Relaxed surfaces of Tm3ZnN (Pnma)

Miller indices refer to the conventional cell with roughly a = 6.6 Å, b = 9.3 Å, c = 6.6 Å. A slab's termination, or an adsorbate's site, needn't be the most stable one. Unless it was free, the lattice is the bulk crystal's, which may come from another functional.

A (010) slab (8 N, 24 Tm and 8 Zn atoms), relaxed in r2SCAN with the first 20 atoms held:
40
Lattice="6.5055 0 0 0 6.583 0 0 0 31.8348" pbc="T T F"
Tm 4.808 1.576 12.268
Tm 4.951 4.868 12.268
N 0 0 12.639
N 3.253 3.292 12.639
Tm 1.555 1.715 13.011
Tm 1.698 5.007 13.011
Zn 3.187 0.07 14.948
Tm 3.77 3.259 14.948
Zn 0.066 3.361 14.948
Tm 5.988 6.55 14.948
Tm 1.555 1.715 16.886
Tm 1.698 5.007 16.886
N 0 0 17.258
N 3.253 3.292 17.258
Tm 4.808 1.576 17.629
Tm 4.951 4.868 17.629
Tm 0.517 0.033 19.567
Zn 6.44 3.222 19.567
Tm 2.735 3.324 19.567
Zn 3.318 6.513 19.567
Tm 1.393 1.868 7.706
Tm 1.86 5.159 7.706
N 0.05 0.016 8.063
N 3.203 3.308 8.063
Tm 4.66 1.424 8.198
Tm 5.098 4.715 8.198
Tm 0.452 0.038 10.311
Zn 6.442 3.186 10.301
Tm 2.801 3.329 10.311
Zn 3.316 6.478 10.301
Tm 4.848 1.615 21.556
Tm 4.91 4.907 21.556
N 3.271 3.29 21.897
N 6.487 6.581 21.897
Tm 1.603 1.667 22.139
Tm 1.65 4.958 22.139
Zn 3.273 0.013 23.798
Zn 6.485 3.305 23.798
Tm 3.529 3.287 24.116
Tm 6.23 6.579 24.116

A (101) slab (12 N, 36 Tm and 12 Zn atoms), relaxed in r2SCAN with the first 20 atoms held:
60
Lattice="9.2363 0 0 0 9.2551 0 0 0 27.3549" pbc="T T F"
Zn 2.309 6.808 12.277
Zn 6.927 2.081 12.375
Zn 2.309 2.272 12.37
Tm 0.371 4.59 12.375
Tm 4.247 4.59 12.375
Tm 4.989 9.018 12.371
Tm 8.865 9.018 12.371
Zn 6.927 6.801 12.469
Tm 6.927 4.123 14.295
Tm 2.309 8.704 14.342
Tm 0.371 2.148 14.587
Tm 4.247 2.148 14.587
N 0 4.463 14.687
N 4.618 4.463 14.687
N 0 9.091 14.687
N 4.618 9.091 14.687
Tm 4.989 6.778 14.786
Tm 8.865 6.778 14.786
Tm 6.927 0.223 15.031
Tm 2.309 4.803 15.078
Tm 4.836 4.443 7.817
Tm 9.018 4.443 7.817
Tm 0.243 9.241 7.812
Tm 4.375 9.241 7.812
Zn 6.927 6.729 8.132
Zn 2.309 6.778 8.08
Zn 2.309 2.111 8.161
Zn 6.927 2.214 8.183
Tm 6.927 9.02 9.727
Tm 2.309 4.342 9.76
N 4.641 4.523 10.039
N 9.213 4.523 10.039
Tm 0.178 6.837 10.013
Tm 4.44 6.837 10.013
N 0.023 9.153 10.032
N 4.596 9.153 10.032
Tm 4.801 2.212 10.201
Tm 9.054 2.212 10.201
Tm 2.309 0.083 10.421
Tm 6.927 4.718 10.395
Zn 2.309 2.154 16.957
Tm 4.939 4.325 17.016
Tm 8.916 4.325 17.016
Zn 6.927 6.703 17.043
Zn 2.309 6.857 17.026
Tm 0.324 9.149 17.021
Tm 4.294 9.149 17.021
Zn 6.927 2.127 17.133
Tm 6.927 8.695 19.123
Tm 2.309 4.031 19.165
N 4.638 4.426 19.267
N 9.216 4.426 19.267
Tm 0.363 6.718 19.288
Tm 4.255 6.718 19.288
N 0.025 9.072 19.274
N 4.593 9.072 19.274
Tm 4.988 2.091 19.465
Tm 8.866 2.091 19.465
Tm 2.309 0.137 19.644
Tm 6.927 4.784 19.607

A (100) slab (8 N, 24 Tm and 8 Zn atoms), relaxed in r2SCAN:
40
Lattice="6.5055 0 0 0 9.2363 0 0 0 28.3274" pbc="T T F"
Tm 1.985 0.178 8.057
Tm 1.985 4.44 8.057
Tm 6.077 2.309 9.013
N 0.133 0.063 9.224
N 0.133 4.555 9.224
Tm 0.207 6.927 9.295
Zn 3.022 6.927 9.377
Zn 3.122 2.309 9.539
Tm 4.636 4.854 10.569
Tm 4.636 9 10.569
Tm 1.388 0.317 11.153
Tm 1.388 4.302 11.153
Zn 6.435 6.927 12.304
N 3.286 0.004 12.519
Tm 3.734 2.309 12.473
N 3.286 4.614 12.519
Tm 2.832 6.927 12.545
Zn 0.066 2.309 12.77
Tm 5.11 4.946 13.931
Tm 5.11 8.908 13.931
Tm 1.858 0.328 14.396
Tm 1.858 4.29 14.396
Zn 3.319 6.927 15.557
Tm 6.085 2.309 15.783
N 0.033 4.622 15.809
N 0.033 9.232 15.809
Tm 0.481 6.927 15.854
Zn 3.182 2.309 16.024
Tm 4.641 4.935 17.174
Tm 4.641 8.92 17.174
Tm 1.383 0.236 17.759
Tm 1.383 4.382 17.759
Zn 6.375 6.927 18.789
Tm 3.459 2.309 19.032
Zn 6.275 2.309 18.95
N 3.386 4.681 19.103
N 3.386 9.173 19.103
Tm 2.825 6.927 19.314
Tm 5.237 4.796 20.271
Tm 5.237 9.059 20.271

A (001) slab (8 N, 24 Tm and 8 Zn atoms), relaxed in r2SCAN:
40
Lattice="6.583 0 0 0 9.2363 0 0 0 28.1679" pbc="T T F"
Tm 5.312 4.68 8.042
Tm 5.312 9.175 8.042
Tm 3.181 2.309 8.885
N 3.45 0.027 9.194
N 3.45 4.591 9.194
Zn 6.388 6.927 9.338
Zn 6.316 2.309 9.405
Tm 3.285 6.927 9.457
Tm 1.398 0.192 10.53
Tm 1.398 4.426 10.53
Tm 4.692 0.281 11.135
Tm 4.692 4.337 11.135
Tm 6.495 6.927 12.077
Zn 3.072 2.309 12.39
Zn 3.415 6.927 12.431
N 0.022 0 12.471
N 0.022 4.618 12.471
Tm 0.123 2.309 12.905
Tm 1.883 4.928 13.83
Tm 1.883 8.927 13.83
Tm 5.175 4.928 14.338
Tm 5.175 8.927 14.338
Tm 3.414 2.309 15.263
N 3.314 0 15.697
N 3.314 4.618 15.697
Zn 0.123 6.927 15.737
Zn 6.364 2.309 15.778
Tm 3.204 6.927 16.091
Tm 1.401 0.281 17.033
Tm 1.401 4.337 17.033
Tm 4.689 0.192 17.638
Tm 4.689 4.426 17.638
Tm 6.577 6.927 18.711
Zn 3.024 2.309 18.763
Zn 3.097 6.927 18.83
N 0.159 0.027 18.974
N 0.159 4.591 18.974
Tm 6.472 2.309 19.283
Tm 2.02 4.68 20.126
Tm 2.02 9.175 20.126
